Relaxed structures from a DFT study of the aqueous oxidation of the Si-Si bond of SiH(OSiH3)2-SiH3 (a cluster model of silicon's native oxide) by H2O2; 3 further explicit waters, multistep oxidation

They can include metastable forms and fragments. Learned potentials proposed many of the starting structures.

The reactants' complex (18 H, 7 O and 4 Si atoms, singlet), relaxed in B3LYP-D4 in a continuum of water:
29
pbc="F F F"
Si -1.445 2.832 -1.385
O 0.039 2.305 -0.908
Si 1.11 1.77 0.2
O 1.518 0.223 -0.236
Si 2.674 -0.924 0.093
Si 0.251 1.831 2.391
O -1.736 -0.032 0.806
O -2.514 -0.483 -0.323
O -0.401 -0.896 -1.982
O -0.096 -3.411 -0.863
O -0.737 -2.397 1.6
H -1.958 1.935 -2.444
H -1.298 4.203 -1.93
H -2.38 2.857 -0.237
H 2.339 2.591 0.062
H 2.312 -1.648 1.333
H 2.713 -1.855 -1.054
H 3.988 -0.26 0.268
H 0.049 0.462 2.929
H -1.03 2.58 2.444
H 1.229 2.528 3.271
H -1.36 -0.886 1.161
H -1.823 -0.596 -1.026
H -0.365 -0.617 -2.91
H 0.301 -0.394 -1.519
H -0.779 -4.023 -1.176
H -0.219 -2.592 -1.396
H -0.476 -2.817 0.742
H 0.092 -2.287 2.09

The products' complex (18 H, 7 O and 4 Si atoms, singlet), relaxed in B3LYP-D4 in a continuum of water:
29
pbc="F F F"
Si -0.072 -3.121 -2.671
O -0.485 -1.637 -2.08
Si -0.259 -0.364 -1.101
O 1.064 -0.585 -0.173
Si 1.645 -1.577 1.027
Si -2.905 -1.138 0.283
O -1.575 -0.229 -0.133
O 0.209 3.643 -0.576
O 2.377 2.119 0.212
O 1.143 1.763 2.653
O -1.231 2.276 1.36
H 1.401 -3.282 -2.624
H -0.718 -4.168 -1.846
H -0.551 -3.208 -4.068
H -0.09 0.867 -1.871
H 1.773 -2.953 0.49
H 2.966 -1.056 1.432
H 0.706 -1.575 2.171
H -3.596 -0.412 1.37
H -3.795 -1.283 -0.892
H -2.465 -2.473 0.749
H 2.203 1.245 -0.177
H -0.065 3.375 -1.466
H 2.042 2.025 1.137
H 1.031 3.122 -0.395
H 0.241 1.946 2.285
H 1.28 2.437 3.335
H -1.46 1.433 0.929
H -0.813 2.809 0.641

An intermediate (18 H, 7 O and 4 Si atoms, singlet), relaxed in B3LYP-D4 in a continuum of water:
29
pbc="F F F"
Si 1.837 -2.073 0.264
O 0.895 -0.724 0.039
Si -0.039 0.091 1.214
O -0.184 -1.34 2.222
Si 0.022 -1.801 3.769
Si -2.388 0.158 1
O -0.005 1.618 0.098
O 1.352 2.04 -0.219
O -0.311 -0.802 -2.483
O -1.001 1.66 -2.183
O 0.465 3.287 -3.586
H 1.025 -3.31 0.328
H 2.666 -1.951 1.486
H 2.726 -2.149 -0.921
H 0.773 0.857 2.196
H -1.271 -1.799 4.505
H 0.962 -0.895 4.486
H 0.575 -3.18 3.809
H -2.845 -1.115 0.372
H -2.995 0.21 2.36
H -2.983 1.272 0.212
H -0.624 1.694 -1.19
H 1.736 1.22 -0.587
H 0.113 -0.829 -1.593
H -1.048 -1.43 -2.434
H -0.802 0.699 -2.455
H -0.429 2.274 -2.754
H 0.373 3.178 -4.547
H 1.409 3.142 -3.408
